Relaxed structures: Cmcm YGe(001) on Pnma NiGe(001)

4 cells of YGe(001) on 5 of NiGe(001), with [100] along [120]; the film is strained by +2.8% and −3.1% in the plane and −0.1% along its normal. The learned potential PET-MAD placed the film on the substrate, for up to three pairs of terminations. DFT then relaxed up to 6 Å on each side of the interface, with the rest of the substrate held and the rest of the film rigid, and the same atoms of each slab alone.

The interface (64 Ge, 40 Ni and 24 Y atoms), relaxed in r2SCAN+rVV10:
128
Lattice="-6.8514 5.3152 0 -3.4257 -10.6304 0 0 0 35.84" pbc="T T F"
Ge -9.416 -3.696 6.833
Ge -5.99 -3.696 6.833
Ge -2.564 -3.696 6.833
Ge -5.99 1.619 6.833
Ge -2.564 1.619 6.833
Ni -7.705 -5.191 7.383
Ni -4.279 -5.191 7.383
Ni -7.705 0.124 7.383
Ni -4.279 0.124 7.383
Ni -0.854 0.124 7.383
Ni -4.279 -7.92 7.962
Ni -7.705 -2.604 7.962
Ni -4.279 -2.604 7.962
Ni -0.854 -2.604 7.962
Ni -4.279 2.711 7.962
Ge -5.992 -6.343 8.485
Ge -2.566 -6.343 8.485
Ge -5.992 -1.028 8.485
Ge -2.566 -1.028 8.485
Ge -5.992 4.287 8.485
Ge -4.279 -9.579 9.591
Ge -7.705 -4.264 9.591
Ge -4.279 -4.264 9.591
Ge -7.705 1.052 9.591
Ge -4.279 1.052 9.591
Ni -5.994 -7.984 10.162
Ni -9.419 -2.668 10.162
Ni -5.994 -2.668 10.162
Ni -2.568 -2.668 10.162
Ni -5.994 2.647 10.162
Ni -9.418 -5.35 10.81
Ni -5.992 -5.35 10.81
Ni -2.567 -5.35 10.81
Ni -5.992 -0.034 10.81
Ni -2.567 -0.034 10.81
Ge -7.707 -6.953 11.443
Ge -4.281 -6.953 11.443
Ge -7.707 -1.638 11.443
Ge -4.281 -1.638 11.443
Ge -0.856 -1.638 11.443
Ge -9.42 -3.693 12.438
Ge -5.976 -3.684 12.426
Ge -2.552 -3.67 12.43
Ge -6.018 1.637 12.442
Ge -2.589 1.632 12.433
Ni -7.668 -5.287 13.075
Ni -4.23 -5.282 13.071
Ni -7.726 0.008 13.108
Ni -4.331 0.045 13.055
Ni -0.883 0.032 13.07
Ni -4.282 -2.551 13.637
Ni -4.288 -8.004 13.716
Ni -7.701 -2.66 13.705
Ni -0.862 -2.656 13.729
Ni -4.287 2.707 13.716
Ge -2.56 -6.471 14.316
Ge -2.593 -1 14.318
Ge -6.008 4.325 14.292
Ge -5.921 -6.328 14.353
Ge -6.021 -1.005 14.405
Ge -4.401 -4.031 15.32
Ge -4.369 -9.631 15.432
Ge -7.634 -4.333 15.399
Ge -4.323 1.093 15.353
Ge -7.739 0.987 15.48
Ni -2.545 -2.705 15.881
Ni -6.032 2.657 15.896
Ni -5.939 -8.022 15.951
Ni -9.294 -2.77 16.135
Ni -6.245 -2.575 16.09
Ni -3.049 -5.532 16.396
Ni -9.506 -5.383 16.561
Ni -2.859 -0.167 16.601
Ni -5.696 -5.246 16.694
Ni -5.83 -0.075 16.686
Ge -7.551 -6.633 16.782
Ge -0.913 -1.628 17.144
Ge -7.995 -1.044 17.239
Ge -4.226 -1.994 17.382
Ge -4.429 -7.135 17.63
Ge -9.015 -3.863 18.296
Y -3.4 -4.602 18.881
Ge -4.582 0.148 18.884
Y -1.488 0.651 18.88
Ge -6.565 -5.326 18.982
Y -5.302 3.043 19.009
Y -6.487 -2.271 19.116
Ge -1.335 -2.587 19.363
Ge -8.816 -1.278 20.905
Y -5.06 -7.001 20.958
Ge -3.594 1.447 20.966
Y -8.532 -4.359 21.059
Ge -5.326 -3.976 21.101
Y -3.476 -1.663 21.05
Y -6.81 0.868 21.066
Ge -7.093 4.136 21.119
Ge -3.031 -7.875 22.961
Ge -6.474 -5.283 23.029
Y -3.203 -4.793 23.017
Ge -1.327 -2.574 23.015
Y -6.691 -2.112 23.003
Y -1.543 0.574 23.034
Y -4.949 3.178 23.017
Ge -4.757 0.069 23.052
Y -5.089 -6.971 24.995
Y -8.514 -4.313 24.995
Ge -5.288 -3.859 24.98
Y -3.376 -1.656 24.995
Ge -8.714 -1.201 24.98
Y -6.801 1.002 24.995
Ge -3.575 1.456 24.98
Ge -7.001 4.114 24.98
Ge -3.015 -7.86 26.997
Ge -6.441 -5.203 26.997
Y -3.223 -4.756 26.996
Ge -1.302 -2.545 26.997
Y -6.649 -2.099 26.996
Ge -4.728 0.112 26.997
Y -1.51 0.559 26.996
Y -4.936 3.216 26.996
Y -5.055 -6.939 28.955
Y -8.48 -4.282 28.955
Ge -5.439 -4.001 29.014
Y -3.342 -1.624 28.955
Ge -8.865 -1.344 29.014
Y -6.768 1.033 28.955
Ge -3.727 1.314 29.014
Ge -7.152 3.972 29.014

The strained slab of Cmcm YGe(001) alone (24 Ge and 24 Y atoms), relaxed in r2SCAN+rVV10:
48
Lattice="-6.8514 5.3152 0 -3.4257 -10.6304 0 0 0 23.04" pbc="T T F"
Ge -2.933 -7.724 6.482
Ge -6.359 -5.067 6.482
Ge -1.22 -2.409 6.482
Ge -4.646 0.249 6.482
Y -3.336 -4.787 6.577
Y -6.762 -2.13 6.577
Y -1.623 0.528 6.577
Y -5.049 3.186 6.577
Y -5.17 -6.992 8.521
Y -8.596 -4.334 8.52
Ge -5.401 -3.893 8.518
Y -3.457 -1.676 8.52
Ge -8.827 -1.236 8.518
Y -6.883 0.981 8.52
Ge -3.688 1.422 8.518
Ge -7.114 4.079 8.518
Ge -3.116 -7.895 10.537
Ge -6.542 -5.238 10.537
Y -3.303 -4.762 10.521
Ge -1.403 -2.58 10.537
Y -6.729 -2.104 10.521
Ge -4.829 0.077 10.537
Y -1.591 0.553 10.521
Y -5.016 3.211 10.521
Y -5.158 -6.962 12.5
Y -8.584 -4.304 12.5
Ge -5.357 -3.85 12.484
Y -3.445 -1.647 12.5
Ge -8.783 -1.192 12.484
Y -6.871 1.011 12.5
Ge -3.644 1.466 12.484
Ge -7.07 4.123 12.484
Ge -3.084 -7.851 14.502
Ge -6.51 -5.193 14.502
Y -3.292 -4.747 14.501
Ge -1.371 -2.536 14.502
Y -6.718 -2.089 14.501
Ge -4.797 0.122 14.502
Y -1.579 0.568 14.501
Y -5.005 3.226 14.501
Y -5.124 -6.93 16.46
Y -8.55 -4.272 16.46
Ge -5.509 -3.992 16.519
Y -3.411 -1.615 16.46
Ge -8.934 -1.334 16.519
Y -6.837 1.043 16.46
Ge -3.796 1.323 16.519
Ge -7.221 3.981 16.519
